Relaxed structures from a DFT study of these cases:
- the sublimation Ga2(C6H12NO)2(Me)4(s) → Ga2(C6H12NO)2(Me)4(g) (C6H12NO has SMILES CC([O-])=NC(C)(C)C); molecular crystal, hypothetical packing copied from the Al analogue
- the sublimation 1/2 Ga2(C6H12NO)2(Me)4(s) → GaC8H18NO(g) (C6H12NO has SMILES CC([O-])=NC(C)(C)C); molecular crystal, hypothetical packing copied from the Al analogue
- gaseous Ga2(C6H12NO)2(Me)4 in the saturated vapor over solid Ga2(C6H12NO)2(Me)4 (C6H12NO has SMILES CC([O-])=NC(C)(C)C); molecular crystal, hypothetical packing copied from the Al analogue
- gaseous GaC8H18NO in the saturated vapor over solid Ga2(C6H12NO)2(Me)4 (C6H12NO has SMILES CC([O-])=NC(C)(C)C); molecular crystal, hypothetical packing copied from the Al analogue
- gaseous Ga2(C6H12NO)2(Me)4 (C6H12NO has SMILES CC([O-])=NC(C)(C)C); hypothetical packing copied from the Al analogue
- gaseous GaC8H18NO, the monomer of Ga2(C6H12NO)2(Me)4 (C6H12NO has SMILES CC([O-])=NC(C)(C)C); hypothetical packing copied from the Al analogue

They can include metastable forms, forms that only their symmetry keeps from distorting, and reference structures, such as a clean host or a free molecule. Many lattices were held, and may come from another functional.

The crystal (GaC8H18NO), relaxed in rev-vdW-DF2 with the lattice free:
{"group": "P-1", "cell": {"a": 7.587, "b": 8.683, "c": 8.962, "alpha": 68.73, "beta": 75.92, "gamma": 79.49}, "sites": [["C", "2i", 0.1359, 0.3931, 0.3062], ["C", "2i", 0.186, 0.2579, 0.9227], ["C", "2i", 0.1924, 0.9018, 0.2901], ["C", "2i", 0.258, 0.8014, 0.8172], ["C", "2i", 0.3339, 0.3238, 0.3239], ["C", "2i", 0.3361, 0.2086, 0.5002], ["C", "2i", 0.437, 0.8292, 0.8418], ["C", "2i", 0.4454, 0.4704, 0.2801], ["Ga", "2i", 0.2894, 0.0923, 0.1051], ["H", "2i", 0.0512, 0.2916, 0.3352], ["H", "2i", 0.0754, 0.4642, 0.3895], ["H", "2i", 0.0883, 0.9455, 0.3797], ["H", "2i", 0.092, 0.205, 0.8827], ["H", "2i", 0.1119, 0.365, 0.9575], ["H", "2i", 0.1305, 0.8214, 0.2507], ["H", "2i", 0.1309, 0.4767, 0.1807], ["H", "2i", 0.1515, 0.8958, 0.8466], ["H", "2i", 0.2193, 0.6778, 0.8993], ["H", "2i", 0.2513, 0.1068, 0.532], ["H", "2i", 0.2646, 0.8072, 0.6914], ["H", "2i", 0.2807, 0.2776, 0.586], ["H", "2i", 0.2982, 0.3022, 0.8195], ["H", "2i", 0.3045, 0.8268, 0.3512], ["H", "2i", 0.3754, 0.5518, 0.3513], ["H", "2i", 0.4166, 0.5698, 0.6924], ["H", "2i", 0.458, 0.5452, 0.1496], ["H", "2i", 0.4758, 0.1537, 0.5173], ["N", "2i", 0.3969, 0.2259, 0.2133], ["O", "2i", 0.4321, 0.921, 0.9321]]}

A free molecule (16 C, 2 Ga, 36 H, 2 N and 2 O atoms), relaxed in rev-vdW-DF2:
58
pbc="F F F"
H 0.775 4.536 -0.406
H 0.236 3.658 1.056
H -0.811 3.709 -0.371
H -0.775 -4.536 0.406
H 0.811 -3.709 0.371
H -0.236 -3.658 -1.056
H 4.296 4.526 -1.364
H 4.04 3.232 -0.161
H 2.868 4.566 -0.306
H 2.749 4.602 -3.474
H 1.482 3.357 -3.651
H 1.311 4.641 -2.429
H 3.275 1.598 -3.451
H 4.33 1.546 -2.012
H 4.521 2.855 -3.212
H -2.749 -4.602 3.474
H -1.482 -3.357 3.651
H -1.311 -4.641 2.429
H -4.296 -4.526 1.364
H -4.04 -3.232 0.161
H -2.868 -4.566 0.306
H -4.33 -1.546 2.012
H -3.275 -1.598 3.451
H -4.521 -2.855 3.212
H 2.83 -1.754 0.232
H 2.803 -0.187 1.086
H 3.9 -0.429 -0.301
H 0.572 -1.644 -2.847
H -0.196 -0.041 -3.005
H 1.448 -0.309 -3.646
H -0.572 1.644 2.847
H 0.196 0.041 3.005
H -1.448 0.309 3.646
H -2.83 1.754 -0.232
H -2.803 0.187 -1.086
H -3.9 0.429 0.301
C 0.823 2.354 -0.519
C -0.823 -2.354 0.519
N 1.854 2.115 -1.284
N -1.854 -2.115 1.284
O 0.214 1.263 -0.112
O -0.214 -1.263 0.112
C 0.239 3.654 -0.045
C -0.239 -3.654 0.045
C 3.533 3.9 -0.874
C 2.031 3.974 -2.923
C 3.788 2.215 -2.698
C -2.031 -3.974 2.923
C -3.533 -3.9 0.874
C -3.788 -2.215 2.698
C 2.773 3.07 -1.923
C -2.773 -3.07 1.923
C 2.902 -0.665 0.099
C 0.758 -0.56 -2.826
C -0.758 0.56 2.826
C -2.902 0.665 -0.099
Ga 1.483 -0.001 -1.087
Ga -1.483 0.001 1.087

A free molecule (16 C, 2 Ga, 36 H, 2 N and 2 O atoms), relaxed in rev-vdW-DF2:
58
pbc="F F F"
H -0.105 -3.122 3.387
H 0.81 -1.596 3.576
H 1.193 -2.688 2.235
H 0.098 3.443 -3.06
H -0.852 3.586 -1.551
H -1.184 2.258 -2.673
H -1.928 -2.774 4.355
H -3.65 -3.202 4.246
H -3.144 -1.496 4.109
H -2.288 -4.186 0.827
H -1.405 -4.408 2.358
H -3.13 -4.83 2.264
H -4.112 -2.461 0.614
H -4.462 -1.348 1.964
H -4.908 -3.073 2.091
H 4.925 2.246 -2.933
H 4.148 0.742 -2.363
H 4.446 2.08 -1.22
H 1.893 4.443 -2.657
H 3.087 4.199 -1.358
H 3.625 4.377 -3.051
H 3.181 2.414 -4.723
H 1.446 2.464 -4.336
H 2.356 0.948 -4.122
H -2.743 2.318 0.486
H -2.132 1.765 2.068
H -3.717 1.196 1.476
H -1.826 -0.283 -2.249
H -1.224 -1.779 -1.485
H -2.972 -1.43 -1.505
H 2.684 0.501 2.383
H 2.051 2.08 1.845
H 3.66 1.531 1.3
H 1.878 -2.205 -0.284
H 1.291 -1.427 -1.779
H 3.032 -1.418 -1.393
C -0.573 -1.533 1.961
C 0.564 2 -1.486
N -1.851 -1.688 1.745
N 1.849 1.813 -1.618
O -0.048 -0.535 1.283
O 0.032 1.293 -0.512
C 0.367 -2.295 2.849
C -0.38 2.882 -2.252
C -2.873 -2.531 3.849
C -2.369 -4.11 1.922
C -4.149 -2.372 1.71
C 4.16 1.837 -2.255
C 2.843 3.952 -2.403
C 2.413 2.043 -4.025
C -2.773 -2.68 2.321
C 2.778 2.425 -2.58
C -2.693 1.46 1.172
C -1.973 -0.977 -1.408
C 2.637 1.201 1.537
C 2.022 -1.35 -0.96
Ga -1.788 -0.062 0.325
Ga 1.781 0.363 -0.019

A free molecule (8 C, 1 Ga, 18 H, 1 N and 1 O atoms), relaxed in rev-vdW-DF2:
29
pbc="F F F"
H -0.498 2.87 -0.694
H 0.564 3.402 0.644
H -1.165 3.173 0.939
H 0.715 0.528 -3.22
H 1.839 0.484 -1.834
H 0.749 1.875 -2.061
H -1.832 0.191 -2.787
H -2.394 -0.076 -1.113
H -1.827 1.533 -1.622
H -0.807 -2.023 -0.941
H 0.941 -1.791 -1.239
H -0.214 -1.721 -2.597
H 2.63 -1.451 2.941
H 2.935 -0.498 1.463
H 2.51 -2.229 1.348
H -1.072 -1.941 3.572
H -2.072 -1.161 2.315
H -1.285 -2.732 1.994
O 0.199 1.198 2.103
C -0.04 1.374 0.833
N -0.014 0.261 0.124
C -0.304 2.78 0.379
C 0.829 0.782 -2.155
C -1.654 0.454 -1.732
C -0.068 -1.465 -1.537
C -0.23 0.047 -1.316
C 2.317 -1.296 1.898
C -1.165 -1.757 2.491
Ga 0.415 -0.812 1.804

A free molecule (8 C, 1 Ga, 18 H, 1 N and 1 O atoms), relaxed in rev-vdW-DF2:
29
pbc="F F F"
H -0.039 1.62 2.543
H 0.898 2.802 1.595
H 1.749 1.687 2.682
H -1.532 2.054 -0.704
H -1.593 2.186 1.073
H -2.978 1.511 0.19
H -1.374 0.006 2.505
H -2.808 -0.632 1.67
H -1.283 -1.562 1.665
H -1.393 -1.704 -0.846
H -1.518 -0.216 -1.829
H -2.907 -0.759 -0.846
H 1.303 -3.241 -0.953
H 1.889 -2.666 0.634
H 3.021 -2.842 -0.736
H 1.539 1.248 -2.65
H 2.779 0.065 -3.151
H 1.06 -0.276 -3.449
O 2.313 0.581 0.472
C 1.09 0.807 0.864
N 0.176 0.151 0.174
C 0.897 1.776 1.996
C -1.878 1.56 0.217
C -1.711 -0.549 1.618
C -1.809 -0.684 -0.876
C -1.289 0.142 0.31
C 1.999 -2.55 -0.454
C 1.766 0.176 -2.736
Ga 1.632 -0.691 -0.977

A free molecule (8 C, 1 Ga, 18 H, 1 N and 1 O atoms), relaxed in rev-vdW-DF2:
29
pbc="F F F"
H -0.116 -0.275 2.999
H -1.903 -0.142 3.072
H -0.907 1.321 2.944
H 2.58 -1.828 1.052
H 1.008 -2.39 0.419
H 1.113 -1.671 2.044
H 3.028 0.738 1.204
H 1.718 1.868 0.763
H 1.602 0.894 2.252
H 1.677 0.757 -1.513
H 1.363 -0.998 -1.649
H 2.923 -0.418 -1.008
H -3.106 -1.42 -2.474
H -2.116 -2.26 -1.25
H -1.405 -1.799 -2.822
H -2.415 2.304 -2.541
H -1.159 2.77 -1.361
H -0.701 2.016 -2.914
O -2.31 0.423 0.628
C -1.123 0.221 1.13
N -0.185 0.023 0.223
C -0.989 0.27 2.625
C 1.501 -1.609 1.017
C 1.936 0.883 1.205
C 1.841 -0.221 -1.032
C 1.256 -0.227 0.388
C -2.102 -1.486 -2.03
C -1.447 2.014 -2.105
Ga -1.561 0.241 -1.265
